Relaxed point defects in ZrHfO4 (P21)

Each is one defect in a periodic cell, named by the atoms that it adds and removes. Nearby atoms may have rearranged, and its site needn't be the most stable one. Unless it was free, the lattice is the bulk crystal's, which may come from another functional.

One interstitial Ag atom (AgHf16O64Zr16, charge +3), loosely relaxed in r2SCAN:
97
Lattice="-0.0074 0 10.5335 10.0992 0 5.2684 -0.0037 10.1569 5.2668" pbc="T T T"
O 0.14 0.446 1.889
Hf 3.891 1.335 2.765
Ag 1.148 1.539 3.145
O 2.301 0.003 3.693
O 2.447 2.42 4.299
O 4.676 0.543 4.535
Zr 3.757 3.85 5.142
Zr 6.374 1.244 5.435
Zr 1.351 6.3 5.376
Zr 1.281 1.246 5.788
O 0.345 3.093 6.024
O 5.389 3.057 6.004
O 0.362 8.129 5.958
O 2.699 5.072 6.457
O 7.732 2.526 6.699
O 2.759 7.584 6.65
O 2.666 2.544 6.846
O 0.324 5.63 7.145
O 5.382 0.501 7.199
O 5.385 5.586 7.154
O 0.293 0.476 7.342
Hf 1.384 8.744 7.647
Hf 6.388 3.834 7.721
Hf 1.336 3.872 7.784
Hf 3.755 6.357 8.044
Hf 8.485 1.216 8.07
Hf 3.746 1.275 8.102
Hf 8.711 6.355 8.066
O 9.854 3.014 8.479
O 4.761 3.066 8.63
O 4.756 8.141 8.604
O 2.333 0.007 9.081
O 2.361 5.14 9.053
O 7.394 5.055 9.106
O 7.357 10.13 9.134
O 2.389 7.688 9.249
O 7.416 2.536 9.303
O 7.402 7.59 9.28
O 2.378 2.584 9.361
O 9.801 5.51 9.714
O 4.721 5.629 9.785
O 4.672 0.572 9.86
O 9.653 0.621 9.886
Zr 3.754 3.831 10.373
Zr 8.757 3.79 10.406
Zr 3.771 8.882 10.39
Zr 8.754 8.859 10.361
Zr 1.351 1.302 10.582
Zr 1.332 6.459 10.574
Zr 6.403 1.249 10.716
Zr 6.411 6.313 10.679
O 0.37 3.13 11.199
O 5.419 8.145 11.244
O 0.414 8.283 11.22
O 5.4 3.047 11.288
O 2.613 0.014 11.713
O 7.779 5.057 11.745
O 2.682 5.167 11.653
O 2.736 10.149 11.798
O 7.724 10.125 11.794
O 2.743 7.629 11.943
O 7.777 7.596 11.941
O 7.763 2.526 11.979
O 2.717 2.613 12.045
O 5.373 5.578 12.429
O 0.299 5.761 12.351
O 5.412 0.479 12.452
Hf 1.316 4.12 12.795
Hf 6.423 3.817 12.997
Hf 1.377 8.822 13.039
Hf 6.39 8.83 12.995
Hf 3.737 6.37 13.31
Hf 8.759 6.352 13.324
Hf 8.683 1.261 13.385
O 9.782 3.029 13.881
O 4.762 3.069 13.895
O 4.72 8.138 13.872
O 9.825 8.109 13.893
O 2.375 5.042 14.299
O 7.394 5.077 14.35
O 7.287 10.119 14.408
O 7.415 7.615 14.543
O 7.377 2.529 14.578
O 2.348 7.601 14.555
O 9.765 5.605 15.034
O 9.707 0.548 15.146
O 4.705 5.633 15.066
Zr 8.749 3.805 15.611
Zr 3.71 8.892 15.641
Zr 8.77 8.892 15.647
Zr 6.415 6.351 15.933
O 5.423 8.168 16.507
O 7.767 5.072 17.023
O 7.767 10.147 17.064
O 7.792 7.608 17.203
Hf 6.428 8.845 18.252
O 9.777 8.103 19.158

One interstitial Ag atom (AgHf16O64Zr16, charge -1), loosely relaxed in r2SCAN:
97
Lattice="-0.0074 0 10.5335 10.0992 0 5.2684 -0.0037 10.1569 5.2668" pbc="T T T"
O 0.292 0.483 1.924
Hf 3.693 1.225 2.797
O 2.383 2.57 4
O 4.613 0.539 4.557
Zr 3.72 3.819 5.07
Zr 6.332 1.21 5.417
Zr 1.355 1.265 5.395
Zr 1.326 6.344 5.386
O 0.39 3.101 5.907
O 5.439 3.134 5.919
O 0.39 8.187 5.955
O 2.692 5.075 6.392
O 2.738 2.522 6.657
O 7.756 2.496 6.672
O 2.707 7.623 6.698
O 0.362 0.517 7.175
O 5.405 0.626 7.207
O 0.285 5.597 7.155
O 5.401 5.595 7.183
Hf 1.329 3.795 7.666
Hf 6.421 3.769 7.703
Hf 1.312 8.853 7.721
Hf 8.723 1.232 8.041
Hf 3.714 6.358 7.993
Hf 3.677 1.229 8.052
Hf 8.7 6.299 8.091
O 4.703 3.081 8.502
O 4.676 8.163 8.535
O 9.757 3.051 8.571
O 2.368 5.075 8.91
O 2.276 0.032 9.124
O 7.381 4.996 9.092
O 2.285 10.146 9.105
O 7.364 10.09 9.09
O 2.28 2.544 9.242
O 7.383 2.476 9.255
O 7.353 7.541 9.302
O 2.327 7.601 9.277
O 9.721 0.554 9.817
O 9.71 5.61 9.823
O 4.659 5.705 9.779
O 4.583 0.748 9.895
Zr 3.707 3.805 10.178
Zr 8.735 3.769 10.312
Zr 3.681 8.868 10.33
Zr 8.738 8.832 10.357
Zr 1.261 6.358 10.61
Zr 6.4 1.198 10.671
Zr 1.328 1.266 10.697
Zr 6.287 6.383 10.851
O 5.508 8.45 11.049
O 5.519 2.984 11.185
O 0.303 3.008 11.253
O 0.372 8.202 11.258
O 2.326 4.88 11.41
O 2.65 0.019 11.809
O 7.666 5.013 11.806
O 2.708 10.128 11.767
O 7.742 10.133 11.752
O 7.897 2.413 11.889
O 7.932 7.617 11.891
O 2.726 2.515 11.965
O 2.735 7.562 11.979
O 5.326 0.407 12.419
O 0.245 5.623 12.449
Ag 4.32 4.53 12.559
O 5.772 6.845 12.804
Hf 6.401 8.842 12.935
Hf 6.632 3.573 13.012
Hf 1.312 3.865 12.952
Hf 1.349 8.881 13.007
Hf 8.793 1.163 13.344
Hf 8.693 6.307 13.314
Hf 3.85 6.774 13.537
O 9.754 3.048 13.818
O 4.908 2.81 13.938
O 9.798 8.074 13.898
O 4.598 8.655 13.914
O 2.312 5.16 14.283
O 7.349 4.981 14.367
O 7.369 10.093 14.36
O 7.474 2.42 14.572
O 7.453 7.574 14.601
O 2.363 7.722 14.652
O 9.704 5.565 15.044
O 9.731 0.526 15.079
O 4.682 5.702 15.12
Zr 8.761 3.736 15.639
Zr 8.759 8.865 15.638
Zr 3.728 9.022 15.763
Zr 6.444 6.296 15.962
O 5.432 8.139 16.468
O 7.765 5.025 17.024
O 7.76 10.083 17.059
O 7.77 7.56 17.233
Hf 6.399 8.817 18.268
O 9.771 8.12 19.135

One interstitial Ag atom (AgHf16O64Zr16, atomic moments summing to 0.8 μB), loosely relaxed in r2SCAN:
97
Lattice="-0.0074 0 10.5335 10.0992 0 5.2684 -0.0037 10.1569 5.2668" pbc="T T T"
Hf 3.749 1.299 2.806
Ag 0.953 1.547 2.877
O 2.546 2.436 4.221
O 4.69 0.498 4.536
Zr 3.767 3.815 5.129
Zr 6.345 1.269 5.37
Zr 1.375 6.261 5.41
Zr 1.384 1.233 5.591
O 0.402 3.089 5.955
O 5.439 3.095 5.991
O 0.406 7.991 5.963
O 2.74 5.047 6.496
O 7.772 2.521 6.659
O 2.775 7.58 6.679
O 2.714 2.522 6.783
O 0.339 0.523 7.245
O 5.356 0.542 7.216
O 0.349 5.577 7.2
O 5.397 5.592 7.182
Hf 6.423 3.819 7.733
Hf 1.357 8.753 7.688
Hf 1.356 3.809 7.754
Hf 8.489 1.174 8.007
Hf 3.711 1.261 8.108
Hf 3.742 6.323 8.071
Hf 8.735 6.386 8.127
O 9.687 3.319 8.53
O 4.745 3.082 8.602
O 4.763 8.124 8.606
O 2.355 5.076 9.078
O 7.366 5.084 9.118
O 2.311 10.077 9.125
O 2.365 2.547 9.325
O 7.371 2.503 9.262
O 2.391 7.589 9.272
O 7.435 7.639 9.349
O 9.684 0.617 9.803
O 9.753 5.637 9.815
O 4.718 5.655 9.816
O 4.664 0.571 9.87
Zr 8.783 3.788 10.344
Zr 3.744 3.827 10.364
Zr 3.706 8.855 10.364
Zr 8.877 8.972 10.484
Zr 1.308 6.415 10.622
Zr 1.353 1.34 10.676
Zr 6.381 1.261 10.722
Zr 6.431 6.352 10.692
O 0.403 3.22 11.149
O 5.476 3.115 11.224
O 0.398 8.267 11.238
O 5.398 8.143 11.263
O 2.688 5.174 11.689
O 7.576 10.148 11.725
O 2.645 0 11.791
O 7.788 5.087 11.755
O 2.752 10.143 11.814
O 7.793 2.531 11.941
O 2.874 2.671 11.954
O 2.726 7.636 11.96
O 7.792 7.637 12.007
O 9.98 10.135 12.284
O 0.324 5.775 12.432
O 5.391 0.522 12.476
O 5.38 5.598 12.459
Hf 1.321 4.035 12.85
Hf 6.43 3.81 12.974
Hf 6.35 8.849 12.98
Hf 1.37 8.859 13.037
Hf 8.734 1.269 13.331
Hf 8.762 6.327 13.33
Hf 3.717 6.36 13.316
O 9.762 3.076 13.835
O 4.806 3.041 13.887
O 4.7 8.151 13.885
O 9.853 8.02 13.957
O 2.374 5.034 14.327
O 7.397 0.006 14.362
O 7.381 5.072 14.363
O 2.329 10.135 14.393
O 7.305 10.1 14.382
O 7.392 2.535 14.541
O 2.346 7.584 14.569
O 7.41 7.606 14.576
O 9.721 0.649 15.095
O 9.727 5.613 15.085
O 4.702 5.659 15.078
Zr 8.737 3.805 15.608
Zr 8.765 8.883 15.637
Zr 3.696 8.873 15.663
Zr 6.409 6.352 15.966
O 5.434 8.191 16.513
O 7.77 5.077 17.039
O 7.767 10.156 17.028
O 7.788 7.623 17.248
Hf 6.427 8.884 18.291
O 9.776 8.196 19.178

One interstitial Ag atom (AgHf32O128Zr32, charge +1), relaxed in r2SCAN:
193
Lattice="10.1029 -10.1569 0.0017 -10.1029 -10.1569 -0.0017 -10.0955 0 -10.5352" pbc="T T T"
Zr -8.784 -13.865 -10.471
Zr -8.755 -19.031 -10.433
Zr -13.81 -13.966 -10.366
Zr -3.693 -13.974 -10.373
Zr -13.806 -8.889 -10.369
Zr -8.765 -8.893 -10.352
Zr -3.74 -8.885 -10.386
Zr -8.748 -3.846 -10.372
O -9.74 -17.195 -9.852
O -9.711 -12.044 -9.858
O -4.696 -12.156 -9.811
O -14.781 -12.122 -9.822
O -14.773 -7.051 -9.819
O -9.732 -7.047 -9.815
O -4.682 -7.05 -9.809
O -9.73 -2.068 -9.824
O -7.427 -15.131 -9.394
O -12.437 -15.239 -9.292
O -12.448 -10.155 -9.299
O -2.445 -10.178 -9.311
O -17.568 -10.128 -9.298
O -7.393 -10.144 -9.289
O -12.438 -5.075 -9.306
O -7.384 -5.085 -9.29
O -7.35 -17.68 -9.054
O -12.433 -12.693 -9.097
O -7.384 -12.663 -9.104
O -2.323 -12.696 -9.085
O -12.426 -7.623 -9.097
O -7.381 -7.617 -9.076
O -2.353 -7.639 -9.109
O -7.353 -2.548 -9.106
O 0.064 -9.888 -8.753
O -9.799 -14.512 -8.671
O -4.736 -14.71 -8.607
O -14.819 -9.637 -8.605
O -9.773 -9.608 -8.581
O -4.746 -9.63 -8.586
O -9.769 -4.557 -8.592
O -4.715 -4.548 -8.597
Hf -8.807 -16.182 -8.226
Hf -3.737 -11.468 -8.077
Hf -13.797 -11.428 -8.062
Hf -8.755 -11.412 -8.062
Hf -8.751 -6.356 -8.056
Hf -13.771 -6.342 -8.07
Hf -3.708 -6.336 -8.059
Hf -8.737 -1.354 -8.09
Hf -1.593 -8.977 -7.764
Hf -6.305 -19.004 -7.687
Hf -1.342 -13.972 -7.722
Hf -11.511 -13.946 -7.696
Hf -6.388 -13.935 -7.738
Hf -11.451 -8.886 -7.719
Hf -6.415 -8.887 -7.717
Hf -6.397 -3.83 -7.72
Ag 1.006 -8.475 -7.519
O -0.399 -6.786 -7.264
O -5.31 -17.244 -7.175
O -5.397 -12.165 -7.186
O -0.303 -12.2 -7.166
O -10.442 -12.145 -7.205
O -10.428 -7.088 -7.191
O -5.374 -7.082 -7.191
O -5.364 -2.033 -7.193
O -7.753 -15.26 -6.73
O -2.719 -15.237 -6.694
O -12.814 -10.165 -6.697
O -7.777 -10.167 -6.684
O -2.795 -10.201 -6.679
O 2.35 -10.224 -6.677
O -7.77 -5.096 -6.694
O -2.753 -5.081 -6.668
O -12.814 -12.697 -6.491
O -7.766 -12.708 -6.492
O -2.703 -12.702 -6.49
O -12.799 -7.623 -6.484
O -7.758 -7.624 -6.478
O -2.713 -7.646 -6.506
O -7.752 -2.574 -6.505
O -7.527 -17.89 -6.246
O -5.37 -19.81 -5.981
O -0.368 -14.681 -5.967
O -10.479 -14.617 -5.968
O -5.412 -14.647 -5.984
O -10.472 -9.589 -5.962
O -5.438 -9.586 -5.952
O -0.421 -9.55 -5.965
O -5.423 -4.517 -5.967
Zr -6.339 -16.472 -5.371
Zr -11.435 -11.432 -5.429
Zr -6.41 -11.431 -5.411
Zr -1.33 -11.434 -5.419
Zr -11.439 -6.359 -5.426
Zr -6.398 -6.359 -5.424
Zr -1.336 -6.345 -5.424
Zr -6.383 -1.302 -5.44
Zr -3.691 -19.066 -5.089
Zr -8.766 -13.964 -5.089
Zr -3.698 -13.966 -5.095
Zr 1.341 -13.984 -5.103
Zr -8.762 -8.895 -5.091
Zr -3.735 -8.893 -5.071
Zr -3.714 -3.817 -5.086
Zr 1.369 -8.92 -4.898
O -9.731 -7.052 -4.55
O -4.682 -17.24 -4.524
O -9.728 -12.127 -4.545
O -4.687 -12.13 -4.547
O 0.381 -12.116 -4.545
O -4.686 -7.058 -4.543
O 0.373 -7.067 -4.547
O -4.679 -1.983 -4.537
O -7.407 -15.236 -4.031
O -2.349 -15.238 -4.028
O -12.439 -10.161 -4.031
O -7.394 -10.156 -4.02
O -2.35 -10.16 -4.024
O 2.755 -10.176 -3.974
O -7.397 -5.08 -4.045
O -2.336 -5.078 -4.028
O -2.326 -17.776 -3.829
O -7.381 -12.699 -3.825
O -2.324 -12.696 -3.83
O 2.724 -12.709 -3.838
O -7.384 -7.618 -3.817
O -2.335 -7.621 -3.829
O -2.326 -2.54 -3.821
O 2.686 -7.623 -3.705
O -4.743 -14.721 -3.341
O 0.32 -14.699 -3.334
O 0.31 -9.661 -3.275
O -9.78 -9.631 -3.33
O -4.729 -9.626 -3.313
O 5.392 -9.618 -3.307
O -4.72 -4.559 -3.332
O 0.319 -4.539 -3.327
Hf -3.697 -16.511 -2.793
Hf 1.368 -11.452 -2.779
Hf -8.751 -11.427 -2.796
Hf -3.704 -11.432 -2.798
Hf -8.754 -6.335 -2.806
Hf -3.694 -6.349 -2.797
Hf 1.336 -6.325 -2.758
Hf -3.692 -1.267 -2.787
Hf -1.357 -19.048 -2.474
Hf -6.4 -13.955 -2.452
Hf -1.361 -13.971 -2.466
Hf 3.721 -13.965 -2.475
Hf -6.403 -8.878 -2.457
Hf -1.352 -3.799 -2.451
Hf -1.383 -8.883 -2.443
Hf 3.714 -8.89 -2.42
O -0.325 -17.246 -1.933
O -5.381 -12.157 -1.919
O -0.301 -12.2 -1.908
O 4.74 -12.162 -1.917
O -5.374 -7.084 -1.921
O -0.332 -7.099 -1.927
O 4.741 -7.095 -1.899
O -0.322 -2.001 -1.911
O 2.339 -15.215 -1.463
O -2.73 -15.236 -1.427
O -2.739 -10.159 -1.427
O 2.315 -10.154 -1.408
O 7.386 -10.155 -1.421
O -7.783 -10.145 -1.428
O -2.721 -5.077 -1.43
O 2.342 -5.076 -1.426
O 2.371 -12.668 -1.257
O -2.714 -17.775 -1.234
O -7.757 -12.69 -1.22
O -2.708 -12.695 -1.232
O -7.753 -7.604 -1.215
O -2.713 -7.617 -1.227
O 2.345 -7.61 -1.173
O -2.688 -2.531 -1.202
O -0.363 -19.742 -0.736
O -5.418 -14.663 -0.704
O -0.375 -14.688 -0.723
O 4.697 -14.67 -0.718
O -5.437 -9.579 -0.689
O -0.397 -9.572 -0.693
O 4.666 -9.601 -0.683
O -0.355 -4.543 -0.719
Zr -1.368 -16.511 -0.184
Zr -6.398 -11.42 -0.151
Zr -1.358 -11.411 -0.161
Zr -1.339 -6.359 -0.155
Zr -6.377 -6.334 -0.161
Zr 3.704 -11.423 -0.142
Zr 3.707 -6.354 -0.142
Zr -1.313 -1.263 -0.134

One interstitial Ag atom (AgHf32O128Zr32, charge +2, atomic moments summing to 0.9 μB), relaxed in r2SCAN:
193
Lattice="10.1029 -10.1569 0.0017 -10.1029 -10.1569 -0.0017 -10.0955 0 -10.5352" pbc="T T T"
Zr -8.752 -19.019 -10.469
Zr -8.779 -13.872 -10.473
Zr -13.81 -13.96 -10.381
Zr -3.695 -13.972 -10.374
Zr -13.795 -8.89 -10.381
Zr -8.763 -8.886 -10.35
Zr -3.731 -8.883 -10.378
Zr -8.749 -3.834 -10.381
O -9.733 -17.19 -9.858
O -9.714 -12.059 -9.853
O -14.78 -12.118 -9.827
O -4.69 -12.149 -9.814
O -14.785 -7.064 -9.807
O -9.732 -7.038 -9.814
O -4.685 -7.047 -9.815
O -9.736 -2.019 -9.826
O -7.427 -15.144 -9.392
O -12.437 -15.231 -9.301
O -12.443 -10.155 -9.299
O -2.407 -10.169 -9.297
O -17.587 -10.13 -9.327
O -7.391 -10.143 -9.292
O -12.438 -5.074 -9.305
O -7.387 -5.078 -9.296
O -12.429 -12.691 -9.108
O -7.382 -12.667 -9.109
O -2.324 -12.697 -9.099
O -12.427 -7.62 -9.102
O -7.382 -7.612 -9.077
O -2.363 -7.621 -9.102
O -7.348 -2.554 -9.118
O -7.364 -17.69 -9.04
O -9.809 -14.557 -8.682
O 0.089 -9.783 -8.707
O -4.736 -14.713 -8.613
O -14.802 -9.646 -8.618
O -9.773 -9.612 -8.582
O -4.735 -9.625 -8.587
O -9.764 -4.533 -8.598
O -4.713 -4.537 -8.604
Hf -8.795 -16.204 -8.227
Hf -3.727 -11.457 -8.076
Hf -13.785 -11.438 -8.07
Hf -8.751 -11.412 -8.065
Hf -13.761 -6.334 -8.074
Hf -8.75 -6.346 -8.059
Hf -3.724 -6.323 -8.07
Hf -8.725 -1.388 -8.106
Hf -6.237 -18.982 -7.714
Hf -1.342 -13.963 -7.725
Hf -11.507 -13.94 -7.713
Hf -6.383 -13.929 -7.743
Hf -11.449 -8.883 -7.723
Hf -6.414 -8.883 -7.721
Hf -1.602 -8.932 -7.734
Hf -6.39 -3.825 -7.725
Ag 1.118 -8.579 -7.472
O -0.335 -7.003 -7.279
O -5.315 -17.236 -7.17
O -10.432 -12.164 -7.2
O -5.389 -12.163 -7.19
O -0.304 -12.178 -7.176
O -10.429 -7.081 -7.196
O -5.379 -7.077 -7.195
O -5.363 -2.019 -7.196
O -7.742 -15.255 -6.74
O -2.717 -15.23 -6.698
O -12.82 -10.163 -6.699
O -7.777 -10.163 -6.69
O -2.8 -10.184 -6.666
O 2.34 -10.198 -6.74
O -7.768 -5.08 -6.699
O -2.725 -5.087 -6.683
O -12.808 -12.701 -6.497
O -7.762 -12.705 -6.497
O -2.699 -12.693 -6.498
O -12.803 -7.617 -6.488
O -7.76 -7.616 -6.483
O -2.72 -7.624 -6.495
O -7.748 -2.549 -6.512
O -7.589 -17.866 -6.252
O -5.384 -19.786 -5.985
O -10.44 -14.709 -6.022
O -5.41 -14.651 -5.983
O -0.366 -14.669 -5.975
O -10.474 -9.589 -5.967
O -5.442 -9.579 -5.955
O -5.413 -4.516 -5.979
O -0.425 -9.541 -5.942
Zr -6.343 -16.455 -5.373
Zr -11.436 -11.424 -5.432
Zr -6.408 -11.427 -5.415
Zr -1.331 -11.429 -5.417
Zr -11.436 -6.352 -5.431
Zr -6.4 -6.356 -5.429
Zr -1.347 -6.357 -5.412
Zr -6.365 -1.29 -5.434
Zr -3.685 -19.059 -5.086
Zr -8.765 -13.966 -5.103
Zr -3.695 -13.959 -5.099
Zr 1.342 -13.975 -5.106
Zr -8.764 -8.89 -5.098
Zr -3.744 -8.894 -5.065
Zr -3.709 -3.82 -5.098
Zr 1.332 -8.905 -4.832
O -9.737 -12.14 -4.553
O -4.684 -12.127 -4.551
O -9.734 -7.049 -4.554
O -4.691 -17.236 -4.528
O 0.386 -12.106 -4.547
O -4.69 -7.054 -4.543
O 0.353 -7.066 -4.521
O -4.683 -1.982 -4.549
O -7.393 -5.074 -4.051
O -7.411 -15.23 -4.039
O -2.349 -15.234 -4.034
O -12.44 -10.16 -4.03
O -7.398 -10.152 -4.031
O -2.349 -10.155 -4.017
O 2.746 -10.168 -3.985
O -2.33 -5.08 -4.042
O -2.329 -17.775 -3.83
O -7.384 -12.697 -3.833
O -2.321 -12.693 -3.836
O 2.733 -12.702 -3.846
O -7.387 -7.613 -3.822
O -2.338 -7.616 -3.826
O -2.333 -2.542 -3.833
O 2.678 -7.613 -3.701
O -4.744 -14.718 -3.348
O 0.323 -14.694 -3.344
O -9.785 -9.633 -3.334
O -4.729 -9.625 -3.316
O 5.386 -9.621 -3.317
O -4.712 -4.549 -3.34
O 0.315 -4.534 -3.342
O 0.301 -9.665 -3.247
Hf -3.698 -16.505 -2.795
Hf 1.376 -11.458 -2.774
Hf -8.752 -11.425 -2.806
Hf -3.701 -11.432 -2.804
Hf -8.754 -6.327 -2.814
Hf -3.699 -6.341 -2.8
Hf -3.695 -1.265 -2.793
Hf 1.334 -6.308 -2.746
Hf -1.356 -19.045 -2.472
Hf -1.359 -13.968 -2.472
Hf 3.721 -13.962 -2.482
Hf -6.396 -13.945 -2.458
Hf -6.401 -8.873 -2.469
Hf -1.354 -3.798 -2.46
Hf -1.395 -8.877 -2.43
Hf 3.72 -8.882 -2.416
O -0.314 -17.257 -1.931
O -5.38 -12.154 -1.925
O -0.297 -12.199 -1.91
O 4.737 -12.157 -1.924
O -5.37 -7.077 -1.923
O -0.332 -7.092 -1.922
O 4.74 -7.09 -1.904
O -0.328 -2.003 -1.922
O 2.341 -15.211 -1.468
O -2.728 -15.234 -1.435
O -2.743 -10.157 -1.425
O 2.32 -10.15 -1.412
O 7.383 -10.157 -1.42
O -7.78 -10.134 -1.45
O -2.718 -5.076 -1.434
O 2.341 -5.061 -1.427
O 2.372 -12.668 -1.259
O -2.71 -17.774 -1.231
O -7.762 -12.678 -1.226
O -2.704 -12.691 -1.24
O -7.741 -7.593 -1.219
O -2.714 -7.611 -1.227
O 2.344 -7.601 -1.173
O -2.704 -2.536 -1.222
O -0.365 -19.758 -0.72
O -5.418 -14.659 -0.71
O -0.369 -14.689 -0.735
O 4.698 -14.67 -0.724
O -5.436 -9.57 -0.693
O -0.399 -9.567 -0.686
O 4.673 -9.595 -0.685
O -0.356 -4.531 -0.723
Zr -1.364 -16.504 -0.187
Zr -6.395 -11.411 -0.164
Zr -1.35 -11.41 -0.164
Zr -1.336 -6.354 -0.155
Zr -6.368 -6.326 -0.169
Zr -1.344 -1.28 -0.162
Zr 3.708 -11.418 -0.145
Zr 3.706 -6.348 -0.144
